Relaxed structures: Pnma TcP3(100) on Pn-3m Cu2O(111)

2 cells of TcP3(100) on 1 of Cu2O(111), with [01-1] along [10-1]; the film is strained by +1.2% and −3.5% in the plane and +0.4% along its normal. The learned potential PET-MAD placed the film on the substrate, for up to three pairs of terminations. DFT then relaxed up to 6 Å on each side of the interface, with the rest of the substrate held and the rest of the film rigid, and the same atoms of each slab alone.

The interface (36 Cu, 18 O, 36 P and 12 Tc atoms), relaxed in r2SCAN+rVV10:
102
Lattice="5.996 0 0 -2.998 5.1927 0 0 0 57.6" pbc="T T F"
O 2.999 1.243 7.046
Cu 1.519 0.443 7.7
Cu 4.487 0.474 7.717
Cu 2.973 2.923 7.713
Cu 0.066 2.376 7.93
O 2.997 4.707 8.203
O -0.016 3.453 9.492
Cu 3.002 4.97 10.042
Cu -0.008 5.177 10.07
Cu -1.496 2.603 10.157
Cu 1.473 2.617 10.164
O 2.985 1.713 10.678
O 0 0 11.876
Cu 0 1.731 12.488
Cu 2.998 1.731 12.488
Cu -1.499 4.327 12.488
Cu 1.499 4.327 12.488
O 0 3.462 13.1
O 2.998 1.731 14.324
Cu 1.499 0.865 14.936
Cu 4.497 0.865 14.936
Cu 0 3.462 14.936
Cu 2.998 3.462 14.936
O 0 0 15.548
O 0 3.462 16.772
Cu 0 0 17.384
Cu 2.998 0 17.384
Cu -1.499 2.596 17.384
Cu 1.499 2.596 17.384
O 2.998 1.731 17.996
O 0 0 19.22
Cu 0 1.731 19.832
Cu 2.998 1.731 19.832
Cu -1.499 4.327 19.832
Cu 1.499 4.327 19.832
O 0 3.462 20.444
O 2.998 1.731 21.667
Cu 1.499 0.865 22.279
Cu 4.497 0.865 22.279
Cu 0 3.462 22.279
Cu 2.998 3.462 22.279
O 0 0 22.844
O 0.009 3.463 24.116
Cu 5.96 0.033 24.661
Cu 1.517 2.594 24.739
Cu 2.994 0.005 24.755
Cu -1.5 2.608 24.754
O 3.007 1.733 25.398
O 5.96 0.046 26.469
Cu -1.471 4.324 27.014
Cu -0.02 1.764 27.091
Cu 1.481 4.362 27.086
Cu 2.755 1.922 27.305
O 0.045 3.461 27.742
P 2.012 0.691 29.043
P 3.432 3.153 29.054
Tc -0.381 3.715 29.916
Tc 4.199 1.069 29.992
P 0.443 1.547 30.351
P 1.905 4.084 30.356
P 3.32 1.577 31.987
P -1.206 4.192 31.96
P 1.222 1.067 32.367
P 2.715 3.651 32.369
P 4.094 1.129 33.994
P -0.411 3.73 33.976
Tc 0.326 1.577 34.481
Tc 1.825 4.174 34.481
P 2.569 1.996 35.334
P -1.928 4.592 35.334
P -0.427 2 36.685
P 1.072 4.596 36.685
Tc 3.325 1.577 37.536
Tc -1.172 4.173 37.536
P 1.085 1.139 38.047
P 2.584 3.735 38.047
P 4.214 1.093 39.665
P -0.283 3.69 39.665
P 0.3 1.618 40.052
P 1.799 4.214 40.052
P 3.428 1.571 41.671
P -1.069 4.168 41.671
Tc 1.189 1.13 42.181
Tc 2.688 3.726 42.181
P 4.944 0.713 43.036
P 0.447 3.31 43.036
P 1.942 0.713 44.386
P 3.441 3.309 44.386
Tc 4.183 1.128 45.239
Tc -0.314 3.724 45.239
P 0.425 1.568 45.75
P 1.924 4.165 45.75
P 3.335 1.624 47.361
P -1.162 4.22 47.361
P 1.244 1.101 47.747
P 2.743 3.697 47.747
P 4.11 1.171 49.394
P -0.387 3.767 49.394
Tc 0.407 1.58 49.728
Tc 1.906 4.177 49.728
P 2.544 2.075 50.63
P -1.953 4.672 50.63

The strained slab of Pnma TcP3(100) alone (36 P and 12 Tc atoms), relaxed in r2SCAN+rVV10:
48
Lattice="5.996 0 0 -2.998 5.1927 0 0 0 34.56" pbc="T T F"
P 2.019 0.598 6.413
P 3.518 3.194 6.412
Tc 4.184 1.079 7.413
Tc -0.313 3.675 7.413
P 0.48 1.486 7.757
P 1.979 4.083 7.757
P 3.332 1.571 9.396
P -1.165 4.168 9.396
P 1.242 1.047 9.784
P 2.741 3.644 9.784
P 4.133 1.106 11.403
P -0.364 3.702 11.403
Tc 0.367 1.553 11.9
Tc 1.866 4.149 11.9
P 2.611 1.972 12.753
P -1.886 4.568 12.753
P -0.386 1.976 14.104
P 1.113 4.572 14.104
Tc 3.367 1.552 14.955
Tc -1.13 4.149 14.955
P 1.126 1.114 15.466
P 2.625 3.711 15.466
P 4.255 1.069 17.084
P -0.242 3.666 17.084
P 0.341 1.593 17.471
P 1.84 4.19 17.471
P 3.469 1.547 19.09
P -1.028 4.143 19.09
Tc 1.23 1.105 19.6
Tc 2.729 3.702 19.6
P 4.985 0.689 20.454
P 0.488 3.285 20.454
P 1.983 0.689 21.805
P 3.482 3.285 21.805
Tc 4.224 1.103 22.657
Tc -0.272 3.7 22.657
P 0.466 1.544 23.168
P 1.965 4.14 23.168
P 3.376 1.6 24.78
P -1.121 4.196 24.78
P 1.285 1.077 25.165
P 2.784 3.673 25.165
P 4.151 1.147 26.813
P -0.346 3.743 26.813
Tc 0.448 1.556 27.147
Tc 1.947 4.152 27.147
P 2.586 2.051 28.048
P -1.912 4.647 28.048
